Relaxed structures from a DFT study of F on O's site in amorphous In-Ga oxide (In:Ga = 2:1)

They can include metastable forms and reference structures, such as a clean host or a free molecule. Learned potentials proposed many of the starting structures, and made any amorphous part.

A periodic cell (FGa24In48O107, charge +1), relaxed in r2SCAN:
180
Lattice="13.2072 0 0 0 13.2072 0 0 0 13.2072" pbc="T T T"
O 12.892 0.801 0.093
Ga 12.606 7.639 0.085
O 4.394 11.939 0.095
Ga 1.484 0.338 0.321
O 4.799 7.688 0.266
O 9.734 11.443 0.338
O 12.925 3.801 0.416
In 5.44 5.693 0.432
O 0.684 8.953 0.364
In 1.637 5.085 0.516
O 3.806 4.223 0.66
Ga 11.367 4.721 0.843
O 6.533 9.88 0.978
In 11.229 12.845 0.96
O 9.917 1.229 1.088
In 7.824 11.514 1.13
In 7.122 2.797 1.431
O 12.042 6.38 1.434
O 2.261 6.852 1.534
Ga 3.49 11.237 1.459
O 1.758 12 1.477
O 5.281 1.763 1.726
O 6.813 4.819 1.693
In 0.118 10.543 1.654
O 8.77 7.435 1.802
O 3.494 9.451 1.867
O 1.752 1.402 1.964
In 13.134 2.671 2.342
In 3.405 2.911 2.276
In 5.494 8.826 2.322
O 1.489 4.102 2.407
O 11.174 3.843 2.498
O 11.947 11.704 2.56
O 7.215 12.814 2.653
O 8.826 10.558 2.819
Ga 9.295 8.857 2.873
O 5.718 6.929 3.033
O 11.948 1.182 3.051
In 9.997 1.922 3.113
In 7.742 6.123 3.081
Ga 11.544 6.741 3.122
O 3.958 12.152 3.064
Ga 2.343 0.072 3.191
O 8.095 2.697 3.224
In 2.368 8.226 3.233
O 0.642 9.306 3.203
O 11.069 8.506 3.287
In 5.579 0.576 3.475
O 3.539 1.386 3.92
O 3.708 4.158 3.978
O 6.16 9.884 4.025
O 10.068 5.943 4.101
In 1.49 5.177 4.21
O 12.787 6.158 4.331
In 8.174 11.862 4.297
O 8.4 8.063 4.417
O 1.081 12.775 4.409
In 12.061 12.769 4.397
O 9.739 0.062 4.472
In 4.848 5.858 4.591
O 2.89 6.731 4.598
O 0.047 3.422 4.692
In 12.505 9.262 4.734
O 3.289 9.521 4.718
In 11.375 4.387 4.915
O 7.024 5.231 4.888
In 4.682 11.09 4.916
O 5.955 2.076 5.009
O 6.332 12.626 5.231
O 9.953 2.879 5.252
In 7.791 3.179 5.276
Ga 9.79 7.285 5.399
Ga 7.044 9.06 5.435
O 11.639 10.966 5.403
In 3.999 2.79 5.58
O 0.825 8.321 5.908
O 8.31 10.39 5.966
O 11.21 8.187 6.098
In 1.857 0.149 6.207
Ga 2.493 8.999 6.247
O 3.748 12.563 6.169
O 12.02 0.581 6.283
O 6.282 7.574 6.253
In 9.937 0.825 6.448
O 2.154 2.193 6.418
Ga 0.718 3.306 6.417
O 1.336 5.084 6.42
Ga 6.199 0.827 6.54
O 4.471 4.841 6.469
Ga 7.25 5.961 6.729
O 5.563 10.239 6.797
O 7.945 1.483 6.87
O 11.675 5.261 6.934
O 8.982 6.554 6.856
In 12.914 6.972 7.007
In 10.495 10.363 7.008
O 7.512 4.081 7.233
O 4.948 2.079 7.418
In 2.888 5.98 7.447
O 2.187 10.442 7.372
O 3.579 8.004 7.5
O 9.495 12.148 7.685
In 7.461 11.301 7.795
O 12.871 2.933 7.851
In 4.136 11.447 7.882
O 0.956 12.938 7.986
O 12.387 10.146 8.123
O 5.966 12.818 8.061
In 5.605 8.388 8.242
In 12.463 0.953 8.341
In 5.463 4.137 8.258
Ga 0.664 11.166 8.325
O 10.306 1.571 8.468
Ga 11.86 4.311 8.535
O 6.46 6.124 8.463
O 1.341 7.105 8.528
O 10.015 8.995 8.544
In 9.939 6.784 8.645
In 8.539 2.789 8.697
O 7.309 9.427 8.701
O 11.934 7.234 8.957
O 3.811 5.234 9.127
O 10.137 4.542 9.245
In 2.459 8.84 9.306
F 3.287 12.983 9.257
In 5.096 1.167 9.362
O 4.208 10.051 9.415
O 6.469 2.766 9.536
Ga 11.724 9.148 9.568
O 12 12.666 9.728
In 9.877 13.029 9.82
O 1.458 10.569 9.855
O 12.833 4.768 10.031
O 8.215 11.761 10.034
In 8.713 9.5 10.197
O 3.634 2.398 10.271
In 0.404 6.682 10.396
O 8.97 7.137 10.437
O 5.445 7.633 10.388
O 0.19 1.649 10.487
In 7.074 6.196 10.51
O 8.554 1.576 10.627
Ga 4.063 6.358 10.564
In 2.185 1.019 10.713
O 10.661 10.233 10.734
O 8.054 4.366 10.788
O 12.98 8.667 10.897
O 5.307 12.985 10.926
O 2.601 7.404 11.002
Ga 9.87 4.452 11.176
In 4.199 11.087 11.302
Ga 6.973 12.118 11.317
Ga 12.542 0.162 11.446
Ga 7.198 2.758 11.359
O 6.165 10.449 11.355
In 13.113 3.407 11.579
O 4.881 5.095 11.621
O 10.9 3.049 11.749
O 1.164 12.615 11.711
O 10.673 0.235 11.814
In 0.712 10.407 11.766
Ga 3.833 3.451 11.925
O 1.985 3.971 11.939
O 8.509 9.199 12.247
O 5.58 2.564 12.283
O 2.742 10.033 12.267
O 0.335 6.307 12.448
In 6.389 8.72 12.431
Ga 9.718 1.713 12.467
O 7.157 6.69 12.582
Ga 10.632 10.209 12.57
O 2.967 1.206 12.718
O 10.255 5.457 12.717
O 8.234 2.778 12.942
In 9.202 7.298 12.9
O 7.15 12.967 12.915
In 5.11 0.648 13.033
O 12.327 11.126 12.961
In 2.747 8.19 13.197
O 10.981 8.467 13.166

A periodic cell (FGa24In48O107, charge +1), relaxed in HSE06:
180
Lattice="13.2072 0 0 0 13.2072 0 0 0 13.2072" pbc="T T T"
O 12.867 0.764 0.124
Ga 12.615 7.639 0.07
O 4.402 11.927 0.116
O 4.807 7.689 0.248
Ga 1.459 0.31 0.335
O 9.723 11.415 0.35
O 12.944 3.804 0.403
In 5.441 5.698 0.408
O 0.688 8.95 0.368
In 1.654 5.089 0.523
O 3.829 4.213 0.668
Ga 11.391 4.733 0.829
O 6.573 9.836 1.002
In 11.222 12.784 0.96
In 7.813 11.501 1.138
O 9.986 1.213 1.172
In 7.121 2.803 1.42
O 12.053 6.386 1.427
O 2.272 6.864 1.498
Ga 3.483 11.241 1.477
O 1.748 11.978 1.48
O 5.296 1.755 1.713
O 6.828 4.825 1.65
In 0.118 10.526 1.664
O 8.771 7.427 1.814
O 3.508 9.45 1.873
O 1.747 1.391 1.969
In 13.133 2.672 2.331
In 3.405 2.898 2.264
In 5.492 8.824 2.334
O 1.492 4.096 2.408
O 11.197 3.844 2.47
O 11.981 11.722 2.571
O 7.191 12.787 2.655
O 8.812 10.548 2.834
Ga 9.299 8.853 2.885
O 5.716 6.928 3.036
O 11.979 1.23 3.149
In 7.724 6.125 3.064
Ga 11.551 6.735 3.114
O 3.941 12.148 3.081
Ga 2.339 0.079 3.208
In 10.026 1.938 3.16
O 8.113 2.708 3.195
In 2.362 8.228 3.218
O 0.636 9.294 3.213
O 11.071 8.497 3.29
In 5.57 0.567 3.464
O 3.55 1.386 3.903
O 3.722 4.128 3.963
O 6.133 9.859 4.044
O 10.092 5.936 4.103
In 1.47 5.17 4.212
O 12.795 6.158 4.315
In 8.167 11.872 4.293
O 8.422 8.062 4.428
O 1.094 12.789 4.439
In 12.077 12.767 4.41
O 9.722 0.065 4.472
In 4.826 5.823 4.55
O 2.884 6.708 4.53
O 0.054 3.454 4.726
In 12.502 9.246 4.743
O 3.28 9.511 4.721
In 11.387 4.396 4.934
O 7.019 5.245 4.87
In 4.674 11.077 4.934
O 5.953 2.074 4.987
O 9.946 2.904 5.235
In 7.782 3.18 5.239
O 6.307 12.627 5.217
Ga 9.809 7.27 5.398
Ga 7.074 9.065 5.427
O 11.639 10.952 5.401
In 4.001 2.784 5.566
O 0.824 8.325 5.926
O 8.291 10.42 5.961
O 11.229 8.166 6.095
In 1.872 0.155 6.231
O 3.736 12.542 6.185
O 11.98 0.559 6.284
O 6.345 7.607 6.301
Ga 2.494 9.001 6.254
In 9.915 0.816 6.435
O 2.157 2.194 6.4
Ga 0.734 3.323 6.442
O 4.463 4.856 6.446
O 1.369 5.09 6.425
Ga 6.185 0.826 6.523
Ga 7.271 5.964 6.72
O 7.93 1.48 6.829
O 5.541 10.254 6.819
O 11.72 5.254 6.944
O 9.014 6.522 6.853
In 12.916 6.986 7.025
In 10.505 10.409 7.027
O 7.513 4.068 7.188
O 4.942 2.077 7.398
O 2.201 10.433 7.387
In 2.893 5.992 7.455
O 3.587 8.005 7.503
O 9.471 12.164 7.681
In 7.459 11.317 7.796
O 12.886 2.924 7.87
In 4.148 11.459 7.903
O 0.911 12.922 7.964
O 12.371 10.181 8.143
O 5.968 12.834 8.059
In 5.456 4.154 8.22
In 5.622 8.406 8.232
In 12.428 0.947 8.309
Ga 0.683 11.147 8.312
O 10.292 1.61 8.413
Ga 11.865 4.306 8.546
O 6.483 6.083 8.452
O 1.347 7.122 8.537
O 10.015 9.012 8.524
In 8.485 2.762 8.626
In 9.947 6.798 8.641
O 7.295 9.472 8.724
O 11.933 7.255 8.954
O 3.812 5.231 9.114
F 3.261 13.018 9.233
O 10.156 4.573 9.266
In 2.479 8.847 9.315
In 5.087 1.187 9.361
O 4.191 10.082 9.438
O 6.412 2.82 9.519
Ga 11.726 9.154 9.571
O 11.922 12.758 9.748
In 9.818 13.124 9.833
O 1.423 10.534 9.855
O 12.862 4.784 10.02
O 8.229 11.77 10.052
In 8.725 9.506 10.186
O 3.618 2.373 10.299
O 5.456 7.614 10.336
O 8.473 1.582 10.449
In 0.406 6.703 10.393
O 8.953 7.153 10.4
O 0.204 1.676 10.539
In 7.087 6.193 10.49
Ga 4.073 6.36 10.542
In 2.176 1.003 10.746
O 10.662 10.204 10.743
O 8.046 4.371 10.844
O 12.965 8.661 10.916
O 5.295 12.972 10.91
O 2.622 7.414 10.992
Ga 9.866 4.447 11.17
Ga 7.21 2.733 11.323
In 4.209 11.074 11.335
Ga 6.962 12.104 11.309
O 6.16 10.434 11.384
Ga 12.511 0.21 11.453
In 13.157 3.453 11.57
O 4.871 5.106 11.62
O 1.108 12.609 11.704
O 10.631 0.28 11.845
O 10.909 3.07 11.784
In 0.696 10.408 11.772
Ga 3.855 3.461 11.913
O 2.012 3.979 11.963
O 8.528 9.18 12.232
O 5.589 2.544 12.261
O 2.727 10.038 12.262
O 0.341 6.302 12.436
In 6.417 8.716 12.449
Ga 9.819 1.757 12.61
O 7.16 6.7 12.56
Ga 10.611 10.175 12.574
O 2.951 1.142 12.732
O 10.246 5.454 12.718
O 8.225 2.651 12.924
In 9.2 7.286 12.911
O 7.122 12.927 12.916
In 5.11 0.636 13.024
O 12.309 11.084 12.987
In 2.759 8.199 13.181
O 10.977 8.441 13.167

A periodic cell (FGa24In48O107, charge -1), relaxed in r2SCAN:
180
Lattice="13.2072 0 0 0 13.2072 0 0 0 13.2072" pbc="T T T"
O 12.865 0.792 0.138
Ga 12.671 7.61 0.229
O 0.734 8.98 0.245
Ga 1.468 0.322 0.359
O 12.883 3.765 0.442
In 1.658 5.122 0.4
In 5.465 5.69 0.384
O 9.764 11.406 0.357
O 4.875 7.69 0.478
O 3.795 4.295 0.609
O 4.886 11.986 0.619
Ga 11.388 4.745 0.905
In 11.21 12.822 1.003
O 9.916 1.211 1.067
O 6.819 9.694 1.148
In 7.785 11.553 1.13
O 1.764 11.927 1.338
In 7.072 2.859 1.435
O 2.118 6.905 1.415
Ga 3.534 11.363 1.536
O 12.052 6.39 1.552
In 0.114 10.564 1.566
O 5.243 1.842 1.766
O 6.691 4.856 1.811
O 3.486 9.534 1.761
O 8.831 7.405 1.9
O 1.731 1.383 2.001
In 13.136 2.664 2.337
In 3.448 3.044 2.31
O 1.501 4.117 2.332
In 5.445 8.896 2.394
O 11.166 3.852 2.547
O 12.016 11.73 2.582
O 7.232 12.883 2.659
O 8.896 10.646 2.849
Ga 9.255 8.914 2.899
In 2.299 8.286 3.025
O 11.911 1.194 3.056
In 9.957 1.916 3.107
O 0.546 9.302 3.12
O 8.088 2.737 3.209
In 7.63 6.186 3.163
Ga 11.492 6.795 3.212
O 3.825 12.226 3.234
Ga 2.333 0.218 3.339
O 5.687 7.078 3.309
O 11.042 8.563 3.326
In 5.552 0.593 3.458
O 3.543 1.522 3.951
O 3.66 4.304 4.048
In 1.473 5.183 4.142
O 6.192 10.018 4.051
O 10.046 5.971 4.163
In 8.111 11.881 4.308
O 12.747 6.164 4.407
O 2.699 6.832 4.398
In 12.049 12.821 4.439
O 9.702 0.071 4.485
O 8.397 8.145 4.458
O 3.332 9.509 4.498
O 1.061 12.885 4.522
O 0.037 3.414 4.637
In 12.501 9.343 4.738
In 11.343 4.373 4.887
In 4.688 6.162 4.884
O 5.968 2.093 5.013
O 7.055 5.229 4.966
In 4.624 11.103 4.994
O 6.278 12.657 5.229
O 9.924 2.887 5.259
In 7.776 3.217 5.285
Ga 9.753 7.321 5.438
O 11.614 11.022 5.442
Ga 7.018 9.128 5.464
In 4.034 2.87 5.6
O 0.787 8.389 5.919
Ga 2.618 8.751 5.986
O 8.3 10.436 6.033
O 11.191 8.233 6.102
O 6.395 7.562 6.238
O 11.931 0.666 6.307
O 3.738 12.505 6.315
In 1.9 0.144 6.351
O 2.173 2.205 6.429
Ga 0.729 3.294 6.35
O 1.339 5.066 6.362
In 9.873 0.827 6.463
Ga 6.206 0.849 6.553
O 4.485 4.778 6.551
O 3.799 7.494 6.706
Ga 7.272 5.939 6.779
O 5.546 10.16 6.784
O 7.946 1.54 6.886
O 11.629 5.264 6.92
O 8.998 6.532 6.887
In 12.897 6.913 6.856
In 10.434 10.35 7.003
O 7.508 4.101 7.325
O 2.493 10.095 7.263
O 4.97 2.098 7.436
In 2.838 5.853 7.557
O 12.887 3.029 7.817
O 9.482 12.15 7.761
In 7.408 11.251 7.88
In 4.102 11.377 8.036
O 0.778 13.035 7.98
In 5.465 8.239 8.085
O 12.366 10.132 8.137
O 6.054 12.856 8.051
In 12.38 1.125 8.362
In 5.451 4.155 8.36
O 1.271 6.99 8.446
O 10.269 1.569 8.531
Ga 11.909 4.41 8.548
O 6.423 6.187 8.521
O 9.929 8.966 8.515
In 9.914 6.743 8.681
In 8.529 2.835 8.756
O 7.105 9.391 8.801
Ga 0.069 11.57 8.779
In 1.78 9.007 8.884
F 3.155 0.142 9.048
O 11.91 7.192 8.969
O 3.838 5.303 9.235
O 10.193 4.555 9.291
In 5.089 1.153 9.356
O 3.728 8.361 9.408
Ga 11.716 9.025 9.519
O 6.469 2.758 9.583
O 1.46 10.89 9.736
O 12 12.625 9.699
In 9.766 13.022 9.827
O 12.939 4.744 10.023
O 8.168 11.667 10.091
In 8.658 9.408 10.195
O 3.676 2.46 10.322
O 0.146 1.63 10.483
In 0.566 6.606 10.48
Ga 4.079 6.654 10.536
O 8.967 7.095 10.473
O 0.175 8.729 10.517
In 4.268 10.357 10.525
In 7.062 6.147 10.634
O 8.544 1.554 10.676
O 10.719 10.053 10.725
In 2.212 1.062 10.755
O 8.086 4.318 10.76
O 5.657 7.678 10.784
O 5.324 13.086 10.953
Ga 9.877 4.453 11.225
Ga 6.843 12.075 11.335
Ga 7.178 2.734 11.401
Ga 12.537 0.156 11.5
O 2.531 6.87 11.513
O 6.082 10.401 11.483
In 13.063 3.384 11.603
O 4.984 5.158 11.552
O 10.672 0.215 11.748
O 10.884 3.01 11.725
In 0.887 10.453 11.726
O 1.111 12.65 11.702
Ga 3.889 3.577 11.864
O 1.947 3.834 11.964
O 2.928 9.987 12.053
O 8.59 9.177 12.261
O 5.594 2.609 12.375
Ga 9.678 1.68 12.454
O 0.061 6.2 12.456
In 6.475 8.675 12.568
Ga 10.64 10.175 12.559
O 2.969 1.073 12.75
O 7.28 6.61 12.731
O 10.249 5.421 12.787
O 12.357 11.113 12.87
O 7.271 12.977 12.859
In 5.098 0.621 13.013
O 8.243 2.819 12.971
In 9.263 7.29 13.002
In 2.864 8.219 13.149
O 11.063 8.45 13.182

A periodic cell (FGa24In48O107, charge -1), relaxed in HSE06:
180
Lattice="13.2072 0 0 0 13.2072 0 0 0 13.2072" pbc="T T T"
O 12.859 0.766 0.146
Ga 12.671 7.611 0.224
O 0.726 8.985 0.248
Ga 1.458 0.307 0.37
O 12.897 3.766 0.437
In 1.664 5.117 0.426
In 5.466 5.686 0.367
O 9.75 11.381 0.353
O 4.875 7.678 0.476
O 3.802 4.294 0.628
O 4.833 12.008 0.613
Ga 11.399 4.746 0.894
In 11.193 12.796 0.966
O 9.953 1.213 1.072
O 6.788 9.694 1.133
In 7.774 11.533 1.135
O 1.751 11.899 1.314
In 7.076 2.871 1.445
O 2.115 6.918 1.394
O 12.049 6.392 1.544
In 0.099 10.568 1.568
Ga 3.519 11.363 1.558
O 5.258 1.854 1.771
O 6.695 4.865 1.796
O 3.496 9.529 1.769
O 8.803 7.407 1.919
O 1.721 1.371 2.01
In 13.137 2.665 2.337
In 3.463 3.056 2.321
O 1.504 4.106 2.347
In 5.444 8.878 2.386
O 11.182 3.853 2.531
O 12.021 11.77 2.563
O 7.203 12.85 2.66
Ga 9.258 8.904 2.923
O 8.863 10.627 2.858
In 2.277 8.301 3.013
O 11.924 1.235 3.121
In 9.974 1.926 3.107
O 0.529 9.311 3.119
O 8.101 2.721 3.201
In 7.606 6.185 3.165
Ga 11.501 6.781 3.209
O 3.806 12.234 3.244
O 5.682 7.079 3.339
O 11.042 8.546 3.325
Ga 2.333 0.242 3.362
In 5.553 0.6 3.455
O 3.559 1.538 3.943
O 3.663 4.303 4.056
O 6.156 9.988 4.055
In 1.457 5.176 4.154
O 10.07 5.965 4.169
O 2.679 6.823 4.341
In 8.104 11.892 4.301
O 12.754 6.151 4.392
In 12.05 12.822 4.437
O 9.683 0.074 4.484
O 8.412 8.148 4.48
O 3.286 9.526 4.503
O 1.063 12.915 4.545
O 0.045 3.431 4.672
In 12.491 9.329 4.739
In 11.356 4.373 4.9
In 4.636 6.163 4.872
O 5.976 2.099 5.012
O 7.104 5.228 4.966
In 4.612 11.093 4.99
O 9.926 2.901 5.25
O 6.256 12.663 5.216
In 7.787 3.216 5.274
Ga 9.765 7.304 5.44
O 11.6 11.01 5.419
Ga 7.025 9.135 5.459
In 4.047 2.879 5.6
O 0.776 8.377 5.907
Ga 2.602 8.753 5.991
O 8.278 10.464 6.028
O 11.195 8.226 6.098
O 11.894 0.635 6.313
O 6.433 7.578 6.263
O 3.71 12.465 6.324
In 1.908 0.154 6.367
O 2.186 2.206 6.417
Ga 0.751 3.309 6.376
O 1.383 5.064 6.373
In 9.854 0.82 6.454
Ga 6.208 0.85 6.546
O 4.505 4.784 6.541
O 3.801 7.479 6.655
Ga 7.289 5.938 6.775
O 5.53 10.16 6.785
O 7.945 1.543 6.873
O 11.681 5.26 6.923
O 9.024 6.504 6.889
In 12.895 6.939 6.886
In 10.431 10.374 7.001
O 7.515 4.095 7.324
O 2.49 10.059 7.293
O 4.975 2.097 7.432
In 2.858 5.869 7.563
O 12.894 3.02 7.831
O 9.468 12.152 7.764
In 7.407 11.262 7.885
In 4.101 11.35 8.031
O 6.058 12.86 8.042
O 0.76 13.041 7.968
In 5.489 8.246 8.068
O 12.333 10.17 8.14
In 12.358 1.121 8.335
In 5.472 4.161 8.34
O 10.253 1.57 8.518
O 6.438 6.183 8.518
O 1.289 7.003 8.454
O 9.924 8.98 8.498
Ga 11.925 4.416 8.557
In 8.516 2.823 8.749
In 9.922 6.756 8.675
O 7.099 9.421 8.813
Ga 0.06 11.585 8.787
O 11.909 7.21 8.941
In 1.819 8.999 8.932
F 3.149 0.138 9.07
O 3.863 5.297 9.219
O 10.214 4.571 9.302
In 5.081 1.161 9.352
O 3.773 8.341 9.375
Ga 11.72 9.033 9.504
O 6.464 2.764 9.578
O 1.428 10.879 9.742
O 11.993 12.66 9.694
In 9.757 13.043 9.83
O 12.959 4.764 10.024
O 8.18 11.677 10.104
In 8.666 9.404 10.186
O 3.663 2.442 10.337
O 8.961 7.103 10.438
O 0.161 1.651 10.51
In 0.592 6.613 10.49
Ga 4.1 6.643 10.524
O 0.175 8.721 10.508
In 4.277 10.367 10.527
In 7.084 6.153 10.625
O 8.553 1.576 10.661
O 10.716 10.021 10.728
In 2.208 1.049 10.771
O 8.088 4.322 10.772
O 5.67 7.657 10.798
O 5.348 13.103 10.944
Ga 9.882 4.457 11.22
Ga 6.843 12.066 11.337
Ga 7.18 2.732 11.399
Ga 12.537 0.187 11.496
O 2.546 6.902 11.475
O 6.069 10.398 11.492
In 13.088 3.411 11.6
O 4.97 5.151 11.56
O 10.669 0.23 11.745
O 10.896 3.031 11.742
In 0.877 10.452 11.733
O 1.089 12.643 11.695
Ga 3.888 3.574 11.863
O 1.96 3.864 11.98
O 2.912 9.951 12.013
O 8.581 9.147 12.245
O 5.589 2.596 12.363
Ga 9.7 1.702 12.468
O 0.083 6.209 12.458
In 6.474 8.666 12.561
Ga 10.633 10.151 12.559
O 7.285 6.605 12.723
O 2.952 1.057 12.752
O 10.247 5.426 12.785
O 12.343 11.085 12.877
O 7.249 12.944 12.874
In 5.092 0.62 13.004
O 8.23 2.786 12.978
In 9.252 7.283 13.03
In 2.866 8.213 13.138
O 11.051 8.432 13.185
